Relaxed structures from a DFT study of these cases:
- an O vacancy with added N near the interface of amorphous Al2O3 on amorphous In3GaZn2O8
- an O vacancy near the interface of amorphous Al2O3 on amorphous In3GaZn2O8

They can include metastable forms and reference structures, such as a clean host or a free molecule. Learned potentials proposed many of the starting structures, and made any amorphous part.

A periodic cell (Al52Ga10In30NO157Zn20, charge +3, net moment 2 μB), relaxed in r2SCAN:
270
Lattice="11 0 0 0 11 0 0 0 26.1985" pbc="T T T"
O 9.863 4.83 0.298
In 8.31 3.448 0.379
O 7.412 9.206 0.366
O 10.648 9.689 0.421
In 2.66 3.726 0.599
Zn 3.479 0.24 0.724
O 5.797 7.151 0.735
O 1.308 7.412 0.755
Zn 7.31 0.013 1.061
O 6.06 3.172 1.143
Ga 5.882 5.21 1.086
In 3.584 7.368 1.077
O 4 5.191 1.41
In 0.098 5.928 1.527
Zn 0.058 2.438 1.588
O 3.115 9.531 1.629
Zn 1.178 9.163 1.705
O 3.242 1.968 1.843
O 9.187 2.285 1.825
In 7.545 8.082 2.104
O 1.089 4.031 2.17
O 0.741 0.73 2.376
O 9.375 7.039 2.408
O 5.746 10.976 2.4
O 8.553 10.319 2.631
In 5.338 1.988 2.7
O 6.813 5.812 2.71
O 3.956 7.267 3.153
Ga 10.227 10.909 3.196
Ga 2.224 1.413 3.35
Zn 4.106 5.085 3.377
O 0.173 9.286 3.477
In 4.256 9.482 3.45
Zn 8.488 5.5 3.609
O 0.639 6.478 3.607
Zn 8.91 2.476 3.712
O 6.28 8.704 3.763
O 7.128 1.843 3.973
O 4.881 3.494 3.979
Ga 10.2 7.673 4.064
O 3.424 0.301 4.22
In 0.838 4.407 4.269
In 7.224 10.661 4.3
O 9.653 4.199 4.36
Zn 2.399 7.088 4.366
O 10.005 1.094 4.582
O 1.693 2.5 4.748
In 6.28 6.802 4.733
O 2.799 5.234 4.795
O 8.464 7.186 4.846
O 2.893 8.764 5.194
Zn 1.085 9.477 5.325
In 6.215 2.932 5.552
O 6.88 4.977 5.692
O 10.815 8.01 5.835
O 8.606 9.985 5.794
O 6.056 0.246 5.92
Zn 4.133 0.569 6.035
O 5.001 6.869 6.331
Zn 1.13 1.592 6.386
O 0.688 4.804 6.406
O 4.379 2.487 6.511
In 2.853 4.069 6.504
In 9.466 4.226 6.512
In 9.378 0.738 6.592
O 7.979 2.679 6.721
O 0.676 10.696 6.799
In 8.849 8.154 6.851
Zn 0.442 6.579 7.065
In 3.812 8.305 7.15
O 10.502 2.423 7.186
Zn 5.835 5.392 7.332
O 9.46 6.086 7.551
O 4.147 10.342 7.631
O 2.07 2.556 7.798
O 1.77 7.82 7.822
O 7.073 8.533 7.896
In 6.435 10.626 7.905
O 4.089 4.69 8.14
Ga 0.823 9.474 8.207
O 8.37 0.457 8.419
In 4.006 2.442 8.667
O 10.116 8.907 8.675
In 7.686 2.652 8.84
O 5.902 1.567 8.856
O 6.776 4.728 8.917
In 0.353 2.9 9.12
Zn 8.586 5.499 9.248
O 4.318 8.027 9.241
O 9.39 3.72 9.63
Zn 2.257 7.524 9.815
O 1.783 9.62 9.78
In 6.513 8.083 9.857
In 3.959 10.092 9.866
O 10.878 1.044 9.963
O 3.292 1.055 10.083
In 4.774 5.158 10.111
O 6.123 10.137 10.095
In 9.128 0.038 10.306
O 8.473 7.109 10.348
Ga 10.124 7.965 10.305
O 1.81 3.679 10.36
O 0.52 6.848 10.565
Zn 1.493 0.35 10.661
O 4.632 3.191 10.677
Zn 5.87 1.548 10.897
O 7.876 1.655 10.899
O 3.176 6.303 11.057
O 5.968 6.492 11.154
Ga 2.991 2.681 11.53
O 9.813 9.443 11.474
In 1.412 5.265 11.792
In 9.059 2.997 11.929
O 3.702 9.554 11.99
Zn 7.812 6.444 12.142
O 1.991 1.273 12.274
In 4.441 7.494 12.299
O 10.752 4.013 12.353
O 7.836 4.583 12.575
O 5.242 1.225 12.687
O 6.205 8.575 12.697
O 2.892 4.036 12.797
Zn 5.471 10.344 12.846
O 9.95 1.363 13.194
Ga 9.903 8.963 13.283
O 8.676 7.578 13.487
Ga 0.757 1.456 13.568
O 0.621 8.427 13.687
In 2.437 9.54 13.65
O 0.891 5.691 13.944
O 3.365 7.602 14.011
Al 10.891 4.284 14.075
Ga 5.863 2.079 14.171
O 5.637 3.919 14.267
Al 7.468 4.274 14.278
Zn 3.795 4.491 14.341
O 7.69 2.454 14.368
O 1.292 0.022 14.593
In 7.114 8.532 14.583
O 0.855 2.932 14.658
O 6.359 10.499 14.67
O 9.403 9.954 14.791
O 9.385 4.569 14.949
Al 0.76 7.12 14.887
In 9.102 1.1 15.166
O 7.233 5.773 15.331
O 3.05 9.463 15.735
O 10.213 7.3 15.802
Al 3.617 7.702 15.847
O 5.237 1.623 15.91
O 4.034 5.824 15.879
Al 8.945 6.042 15.896
O 5.598 7.748 15.96
O 2.977 3.583 16.228
O 1.901 6.933 16.191
Al 6.137 0.121 16.283
Al 9.776 8.997 16.28
Al 1.798 10.607 16.283
Al 1.167 2.716 16.398
Al 5.743 5.921 16.391
O 10.332 2.152 16.636
O 8.087 8.499 16.614
Al 2.399 5.265 16.673
O 7.822 0.463 16.78
O 1.962 1.244 16.911
Al 4.529 2.942 16.913
O 0.623 4.365 17.034
O 0.268 9.785 16.95
O 5.713 4.258 17.232
Al 9.711 3.64 17.393
O 5.499 9.916 17.403
O 8.865 5.237 17.477
Al 6.537 8.342 17.483
O 8.006 2.97 17.836
O 3.837 7.81 17.878
O 6.619 6.476 17.985
Al 7.252 4.561 18.115
O 2.583 10.363 18.214
Al 7.924 1.308 18.326
Al 4.063 9.479 18.312
O 4.176 2.113 18.415
O 2.517 5.369 18.445
Al 2.504 1.258 18.71
Al 0.841 9.715 18.679
O 1.441 2.725 18.924
Al 1.011 4.481 18.935
Al 2.704 7.018 18.978
O 6.467 0.721 19.158
O 10.156 3.611 19.206
O 1.349 8.094 19.17
O 6.831 8.641 19.24
O 10.189 9.191 19.337
O 9.342 1.002 19.36
O 0.01 5.849 19.438
O 0.806 0.342 19.559
Al 10.887 1.992 19.576
Al 7.242 6.928 19.693
Al 5.05 1.672 19.915
O 7.532 4.838 19.891
Al 10.71 7.536 19.935
Al 9.429 5.17 20.028
O 8.941 6.94 20.111
O 4.529 9.469 20.119
Al 6.395 10.116 20.243
Al 9.506 10.484 20.27
O 3.334 1.025 20.413
O 3.422 6.85 20.587
O 5.953 6.502 20.874
O 5.839 2.972 20.962
O 7.983 10.322 21.045
O 1.705 4.62 21.232
Al 4.848 7.896 21.214
O 0.438 2.072 21.305
Al 6.16 4.762 21.319
Al 1.007 0.351 21.421
O 5.559 0.468 21.358
Al 3.823 10.626 21.449
O 0.363 7.393 21.614
O 2.123 9.955 21.564
O 10.466 10.546 21.727
O 9.782 4.863 21.791
Al 2.993 5.668 21.814
O 6.171 8.898 21.958
Al 6.454 1.764 22.222
Al 1.359 3.204 22.238
O 4.436 4.781 22.377
Al 1.734 8.346 22.416
O 8.171 2.133 22.529
Al 0.279 5.765 22.542
O 3.665 8.273 22.572
Al 7.591 9.647 22.613
Al 8.789 3.798 22.798
O 7.267 4.783 22.799
O 2.814 2.532 23.097
O 2.005 6.412 23.153
O 1.07 0.648 23.338
O 4.015 10.96 23.282
O 0.505 4.109 23.45
O 9.046 9.029 23.425
Al 10.546 10.098 23.405
O 7.07 0.086 23.618
Al 4.238 3.474 23.558
O 5.669 2.418 23.695
O 0.769 8.895 23.848
Al 2.724 0.911 23.909
Al 4.337 7.922 24.12
Al 8.427 1.412 24.225
O 5.615 6.779 24.235
Al 6.959 5.726 24.26
O 10.716 6.436 24.272
Al 5.433 10.842 24.374
O 9.895 0.42 24.541
O 9.222 3.304 24.465
Al 9.566 7.741 24.538
O 5.369 9.171 24.844
O 7.989 7.055 24.888
Al 0.49 1.053 25.05
Al 1.505 6.756 24.994
Al 10.896 4.186 25.124
O 4.145 3.464 25.326
O 3.122 7.484 25.255
O 2.146 0.602 25.541
Al 5.696 2.474 25.642
Al 6.55 8.018 25.553
O 7.463 1.648 25.731
O 6.798 4.675 25.657
O 4.991 0.807 25.776
O 0.466 2.598 25.849
O 1.419 5.1 25.75
N 10.041 8.731 26.116

A periodic cell (Al52Ga10In30NO157Zn20, charge +1), relaxed in r2SCAN:
270
Lattice="11 0 0 0 11 0 0 0 26.1985" pbc="T T T"
O 0.152 10.125 0.091
O 9.92 4.754 0.215
In 8.31 3.468 0.4
O 7.196 9.371 0.362
Zn 6.614 0.12 0.653
In 2.691 3.726 0.66
O 5.692 7.079 0.66
O 1.355 7.215 0.719
Zn 3.55 0.266 0.778
O 6.043 3.197 1.106
Ga 5.852 5.242 1.081
In 3.593 7.335 1.086
In 8.837 8.86 1.442
Zn 1.117 9.095 1.407
O 3.975 5.167 1.52
In 0.005 5.881 1.547
Zn 0.043 2.438 1.574
O 3.038 9.459 1.559
O 3.238 2.057 1.906
O 9.177 2.394 1.886
O 5.287 0.097 2.091
O 1.051 4.037 2.183
O 9.386 7.065 2.36
O 0.78 0.869 2.536
In 5.378 2.054 2.705
O 8.725 10.403 2.818
O 6.461 5.534 2.925
O 4.082 7.374 3.176
Ga 2.276 1.539 3.441
O 0.193 9.235 3.44
In 4.09 9.606 3.4
Ga 10.405 10.95 3.38
Zn 4.316 4.954 3.467
O 0.641 6.469 3.615
Zn 8.945 2.435 3.757
O 7.144 1.741 3.93
Ga 10.127 7.584 4.036
Zn 8.04 5.292 4.078
O 5.984 9.208 4.113
O 4.836 3.293 4.194
In 0.811 4.437 4.279
Zn 2.45 7.042 4.278
In 6.102 7.202 4.277
O 3.301 0.304 4.352
O 9.63 4.191 4.398
In 7.362 10.673 4.462
O 2.862 5.211 4.739
O 10.008 1.094 4.76
O 8.309 7.205 4.81
O 1.719 2.575 4.867
O 2.846 8.684 5.224
Zn 1.05 9.376 5.319
In 6.264 2.669 5.685
O 7.167 4.659 5.773
O 10.728 7.941 5.811
O 8.596 9.97 6.003
O 6.165 0.436 6.068
Zn 4.178 0.465 6.086
O 5.198 6.824 6.122
In 2.874 3.989 6.431
O 0.722 4.773 6.41
Zn 1.14 1.579 6.455
In 9.389 4.135 6.527
O 4.346 2.383 6.599
In 9.449 0.676 6.797
In 8.787 8.037 6.837
O 0.691 10.649 6.815
O 8.04 2.457 6.864
Zn 0.435 6.534 7.034
In 3.907 8.144 7.056
Zn 5.957 5.36 7.152
O 10.533 2.425 7.29
O 9.457 6.017 7.562
O 4.256 10.178 7.595
O 1.803 7.744 7.801
O 2.069 2.565 7.878
O 7.075 8.488 7.942
O 4.153 4.72 8.011
In 6.519 10.595 7.977
Ga 0.849 9.386 8.184
O 8.428 0.38 8.626
O 10.161 8.79 8.646
In 4.012 2.421 8.686
O 5.923 1.542 8.932
In 7.695 2.628 8.939
O 6.786 4.724 8.872
In 0.365 2.938 9.177
O 4.356 7.866 9.17
Zn 8.58 5.486 9.256
O 9.381 3.718 9.748
Zn 2.243 7.454 9.774
O 1.801 9.582 9.761
In 3.969 9.969 9.789
In 6.532 8.029 9.878
In 4.762 5.215 9.968
O 3.395 0.952 10.056
O 10.931 1.081 10.062
O 6.088 10.061 10.146
Ga 10.123 7.965 10.308
O 1.784 3.761 10.417
O 8.486 7.083 10.39
In 9.183 0.131 10.533
Zn 1.596 0.369 10.613
O 0.518 6.863 10.635
O 4.578 3.246 10.657
Zn 5.784 1.529 10.913
O 7.834 1.688 11.02
O 3.168 6.289 11.048
O 5.969 6.436 11.158
O 9.827 9.421 11.519
Ga 2.977 2.805 11.572
In 1.388 5.323 11.873
In 9.061 3.055 11.969
O 3.713 9.49 11.967
O 2.036 1.346 12.242
Zn 7.801 6.457 12.178
In 4.452 7.429 12.302
O 10.758 4.03 12.449
O 5.23 1.205 12.71
O 7.846 4.615 12.651
O 6.209 8.526 12.713
Zn 5.467 10.309 12.798
O 2.882 4.108 12.866
O 9.969 1.333 13.168
Ga 9.915 8.94 13.321
Ga 0.788 1.455 13.538
O 8.681 7.567 13.538
In 2.45 9.475 13.62
O 0.623 8.389 13.725
O 0.893 5.679 14.043
O 3.373 7.542 14.013
Ga 5.882 2.057 14.175
Al 10.906 4.265 14.176
O 5.644 3.897 14.303
Al 7.469 4.265 14.336
O 7.711 2.446 14.381
Zn 3.812 4.512 14.398
O 1.32 10.989 14.524
In 7.108 8.538 14.597
O 0.843 2.874 14.699
O 6.348 10.498 14.654
O 9.406 9.958 14.808
O 9.387 4.547 15.044
Al 0.745 7.12 14.959
In 9.148 1.116 15.179
O 7.234 5.758 15.384
O 3.063 9.44 15.699
O 5.247 1.622 15.915
O 4.024 5.818 15.92
O 10.2 7.309 15.857
Al 3.621 7.682 15.854
Al 8.937 6.049 15.952
O 5.596 7.738 15.957
O 2.974 3.583 16.244
O 1.906 6.95 16.24
Al 1.815 10.592 16.228
Al 6.145 0.12 16.273
Al 9.762 9.012 16.31
Al 5.732 5.916 16.426
Al 1.179 2.71 16.462
O 8.071 8.51 16.624
O 10.345 2.145 16.693
Al 2.333 5.246 16.696
O 7.828 0.472 16.761
O 1.999 1.214 16.854
Al 4.529 2.942 16.91
O 0.283 9.794 16.907
O 0.606 4.394 16.968
O 5.714 4.251 17.257
Al 9.769 3.693 17.399
O 5.497 9.916 17.384
O 8.876 5.273 17.546
Al 6.521 8.341 17.487
O 8.031 2.997 17.819
O 3.853 7.814 17.867
O 6.602 6.483 17.994
Al 7.255 4.561 18.139
O 2.59 10.348 18.177
Al 7.914 1.335 18.3
Al 4.069 9.482 18.304
O 4.156 2.112 18.399
O 2.522 5.366 18.454
Al 0.843 9.724 18.64
Al 2.492 1.232 18.674
O 1.413 2.71 18.789
Al 2.694 7.033 18.943
O 6.45 0.752 19.121
O 1.334 8.102 19.127
O 10.171 3.618 19.233
Al 1.104 4.473 19.15
O 6.806 8.651 19.235
O 9.332 0.994 19.309
O 10.169 9.195 19.25
O 0.025 5.856 19.426
O 0.819 0.349 19.493
Al 10.874 1.971 19.517
Al 7.224 6.937 19.701
Al 5.032 1.705 19.902
O 7.523 4.864 19.905
Al 10.703 7.546 19.897
Al 9.427 5.198 19.991
O 8.936 6.968 20.055
O 4.503 9.487 20.098
Al 6.359 10.133 20.234
Al 9.465 10.469 20.204
O 3.29 1.052 20.384
O 3.394 6.869 20.556
O 5.816 3.007 20.939
O 5.932 6.53 20.878
O 1.799 4.479 21.015
O 7.953 10.341 21.003
O 0.448 2.058 21.244
Al 4.811 7.911 21.222
O 5.517 0.503 21.308
Al 1.006 0.339 21.396
Al 6.133 4.795 21.365
Al 3.782 10.659 21.412
O 2.113 9.928 21.483
O 0.334 7.404 21.575
O 10.454 10.556 21.618
Al 2.941 5.645 21.733
O 9.751 4.941 21.765
O 6.12 8.958 21.927
Al 6.427 1.775 22.212
Al 1.324 3.212 22.186
O 4.4 4.822 22.351
Al 1.698 8.357 22.395
O 8.14 2.188 22.459
Al 0.15 5.872 22.63
O 3.63 8.244 22.587
Al 7.567 9.675 22.587
Al 8.769 3.844 22.753
O 7.28 4.863 22.82
O 2.758 2.588 23.09
O 1.949 6.329 23.071
O 3.933 0.025 23.219
O 1.04 0.565 23.333
O 9.018 9.036 23.325
Al 10.487 10.162 23.308
O 0.442 4.131 23.361
O 6.981 0.139 23.525
O 5.633 2.511 23.63
Al 4.185 3.532 23.55
O 0.674 8.926 23.738
Al 2.636 0.972 23.904
Al 4.337 7.864 24.121
Al 8.462 1.509 24.169
O 5.743 6.867 24.163
Al 7.1 5.836 24.311
O 10.74 6.517 24.303
Al 5.352 10.824 24.259
O 9.818 0.431 24.41
O 9.215 3.304 24.392
Al 9.725 7.964 24.613
O 5.267 9.189 24.854
Al 1.516 6.57 25.03
O 8.086 7.194 25.026
Al 10.912 3.958 25.087
O 3.136 7.299 25.21
Al 0.438 0.663 25.296
O 4.157 3.53 25.316
Al 5.717 2.575 25.547
O 2.262 0.671 25.566
O 7.442 1.762 25.632
O 1.449 4.876 25.637
Al 6.514 8.05 25.618
O 5.071 0.846 25.673
O 6.838 4.722 25.656
O 0.314 2.359 25.836
N 10.161 9.012 26.081

A periodic cell (Al52Ga10In30NO157Zn20, charge +4, net moment 1 μB), relaxed in r2SCAN:
270
Lattice="11 0 0 0 11 0 0 0 26.1985" pbc="T T T"
O 9.89 4.794 0.337
O 7.806 9.126 0.3
In 8.316 3.442 0.417
O 10.326 9.697 0.46
In 2.67 3.717 0.565
Zn 3.437 0.234 0.72
O 1.244 7.456 0.671
O 5.931 7.261 0.776
Zn 7.466 0.009 1.075
O 6.072 3.188 1.114
Ga 5.948 5.241 1.111
In 3.696 7.41 1.082
O 4.045 5.231 1.399
In 0.087 5.942 1.54
Zn 0.076 2.483 1.597
O 3.113 9.506 1.622
O 3.257 1.976 1.797
O 9.211 2.259 1.838
Zn 1.177 9.075 1.756
O 1.145 4.05 2.198
In 7.617 7.981 2.223
O 0.775 0.759 2.348
O 9.544 7.252 2.26
O 5.808 10.929 2.27
In 5.396 1.916 2.621
O 8.591 10.324 2.626
O 6.855 5.808 2.717
O 4.029 7.306 3.178
Ga 10.272 10.928 3.176
Ga 2.25 1.459 3.33
Zn 3.916 4.755 3.272
In 4.261 9.544 3.437
O 0.224 9.312 3.457
O 0.685 6.481 3.599
Zn 8.962 2.503 3.746
O 6.255 8.753 3.756
O 7.166 1.841 3.902
O 4.796 3.291 3.96
Ga 10.199 7.654 3.998
O 3.467 0.345 4.187
Zn 8.167 5.363 4.197
In 0.803 4.423 4.302
In 7.245 10.675 4.28
Zn 2.435 7.08 4.368
O 9.656 4.193 4.501
In 5.811 6.787 4.485
O 10.034 1.083 4.564
O 1.715 2.522 4.742
O 8.417 7.264 4.676
O 2.836 5.222 4.766
O 2.906 8.774 5.175
Zn 1.084 9.453 5.318
In 6.213 2.843 5.525
O 6.637 5.009 5.469
O 10.78 8.029 5.774
O 8.585 9.999 5.766
O 6.078 0.347 5.891
Zn 4.135 0.602 6.027
O 4.97 6.932 6.339
Zn 1.243 1.54 6.372
O 4.386 2.51 6.527
In 2.866 4.09 6.519
O 0.758 4.846 6.454
In 9.44 0.694 6.568
O 7.999 2.747 6.656
In 9.651 4.142 6.724
In 8.748 8.133 6.711
O 0.713 10.674 6.789
Zn 0.404 6.65 7.043
O 10.614 2.294 7.136
In 3.785 8.353 7.173
Zn 5.839 5.443 7.259
O 9.42 6.196 7.424
O 4.174 10.386 7.622
O 2.11 2.556 7.806
O 1.746 7.856 7.826
O 7.067 8.58 7.888
In 6.444 10.664 7.884
O 4.103 4.723 8.121
Ga 0.813 9.507 8.241
O 8.37 0.507 8.368
In 4.035 2.465 8.676
O 10.098 9.009 8.734
In 7.708 2.707 8.78
O 6.776 4.789 8.842
O 5.933 1.606 8.854
O 9.496 3.879 9.028
In 0.398 2.861 9.108
Zn 8.56 5.619 9.134
O 4.318 8.067 9.253
Zn 2.241 7.543 9.829
O 1.811 9.635 9.795
O 10.912 1.025 9.947
In 6.519 8.117 9.851
In 3.979 10.124 9.882
O 3.308 1.085 10.101
In 4.771 5.193 10.078
O 6.147 10.177 10.101
In 9.155 0.022 10.22
O 8.468 7.127 10.345
Ga 10.117 7.996 10.317
O 1.802 3.68 10.375
O 0.499 6.858 10.568
Zn 1.513 0.349 10.697
O 4.651 3.227 10.679
O 7.97 1.753 10.817
Zn 5.93 1.59 10.877
O 3.157 6.302 11.048
O 5.968 6.511 11.131
Ga 3.006 2.695 11.527
O 9.783 9.466 11.491
In 1.367 5.247 11.779
O 3.711 9.567 12.002
Zn 7.811 6.431 12.13
O 2.01 1.286 12.293
In 8.925 2.834 12.279
In 4.432 7.493 12.283
O 10.657 3.929 12.355
O 7.786 4.586 12.624
O 5.325 1.226 12.663
O 6.197 8.564 12.71
O 2.874 4.041 12.805
Zn 5.485 10.338 12.831
O 9.973 1.24 13.281
Ga 9.885 8.965 13.288
O 8.667 7.565 13.492
Ga 0.786 1.447 13.596
O 0.607 8.435 13.692
In 2.439 9.524 13.658
O 0.822 5.694 13.883
O 3.362 7.587 14.003
Al 10.857 4.272 14.068
Ga 5.872 2.036 14.194
O 7.733 2.433 14.3
O 5.629 3.868 14.338
Al 7.423 4.29 14.324
Zn 3.795 4.475 14.339
O 1.315 0.01 14.61
In 7.106 8.521 14.592
O 0.838 2.935 14.667
O 6.352 10.5 14.684
O 9.376 9.912 14.824
Al 0.742 7.105 14.863
O 9.366 4.542 14.998
In 9.118 1.038 15.235
O 7.212 5.764 15.374
O 3.055 9.441 15.749
O 10.214 7.27 15.808
Al 3.608 7.682 15.838
O 5.246 1.61 15.938
O 4.03 5.805 15.877
Al 8.927 6.043 15.927
O 5.586 7.736 15.978
O 2.964 3.566 16.246
O 1.891 6.903 16.157
Al 6.123 0.096 16.306
Al 9.774 8.955 16.297
Al 1.803 10.584 16.297
Al 1.162 2.706 16.406
Al 5.721 5.913 16.428
O 8.085 8.447 16.633
O 10.328 2.134 16.654
Al 2.403 5.256 16.67
O 7.806 0.441 16.808
O 1.951 1.227 16.918
Al 4.514 2.925 16.94
O 0.598 4.363 17.013
O 0.261 9.76 16.955
O 5.683 4.25 17.274
Al 9.682 3.637 17.363
O 5.49 9.893 17.426
O 8.85 5.241 17.508
Al 6.53 8.321 17.499
O 7.983 2.966 17.808
O 3.813 7.778 17.888
O 6.599 6.463 18.016
Al 7.235 4.554 18.136
O 2.568 10.34 18.216
Al 7.9 1.315 18.34
Al 4.042 9.447 18.311
O 4.143 2.089 18.444
O 2.49 5.358 18.445
Al 2.472 1.239 18.715
Al 0.825 9.692 18.68
O 1.424 2.729 18.913
Al 0.963 4.477 18.869
Al 2.687 6.997 19.004
O 6.438 0.731 19.163
O 10.137 3.607 19.185
O 1.335 8.08 19.199
O 6.821 8.631 19.255
O 10.175 9.178 19.349
O 9.33 1.009 19.355
O 0.801 0.336 19.538
O 0.008 5.835 19.462
Al 10.874 1.996 19.572
Al 7.232 6.922 19.716
Al 5.013 1.662 19.945
O 7.522 4.813 19.912
Al 9.421 5.153 20.033
Al 10.697 7.523 19.96
O 8.932 6.923 20.13
O 4.505 9.451 20.125
Al 6.369 10.119 20.223
Al 9.486 10.488 20.257
O 3.268 0.991 20.455
O 3.413 6.847 20.612
O 5.949 6.491 20.9
O 5.813 2.955 20.991
O 7.954 10.349 21.021
Al 4.843 7.888 21.227
O 0.467 2.072 21.294
O 1.696 4.662 21.346
Al 6.161 4.745 21.333
Al 1.036 0.349 21.384
O 5.521 0.457 21.36
Al 3.806 10.584 21.47
O 0.337 7.365 21.65
O 2.094 9.908 21.629
O 10.466 10.59 21.694
O 9.798 4.835 21.791
Al 3.015 5.695 21.873
O 6.154 8.903 21.965
Al 6.461 1.73 22.234
Al 1.378 3.182 22.262
O 4.442 4.784 22.411
O 8.181 2.131 22.517
Al 0.321 5.697 22.532
Al 1.691 8.306 22.474
O 3.688 8.256 22.619
Al 7.561 9.685 22.589
Al 8.797 3.788 22.796
O 7.274 4.765 22.804
O 2.826 2.494 23.124
O 2.011 6.461 23.201
O 1.052 0.619 23.343
O 4.006 10.905 23.307
O 9.022 9.122 23.377
Al 10.512 10.205 23.379
O 0.506 4.06 23.479
O 7.045 0.135 23.582
Al 4.252 3.456 23.562
O 5.689 2.412 23.711
Al 2.717 0.867 23.924
O 0.546 8.832 23.896
Al 8.419 1.465 24.235
Al 4.423 7.946 24.156
Al 7.038 5.733 24.253
O 10.749 6.361 24.304
O 5.686 6.787 24.303
Al 9.709 7.789 24.341
Al 5.44 10.85 24.38
O 9.194 3.297 24.48
O 9.883 0.472 24.562
O 8.11 7.079 24.739
O 5.507 9.184 24.892
Al 0.481 1.111 25.045
Al 10.902 4.235 25.138
Al 1.548 6.749 25.051
O 4.175 3.49 25.325
O 3.178 7.516 25.282
O 2.098 0.555 25.543
Al 6.715 7.997 25.517
Al 5.682 2.448 25.646
O 6.896 4.774 25.717
O 4.928 0.815 25.751
O 7.457 1.613 25.758
O 1.46 5.104 25.77
O 0.507 2.64 25.859
N 9.676 8.855 26.131
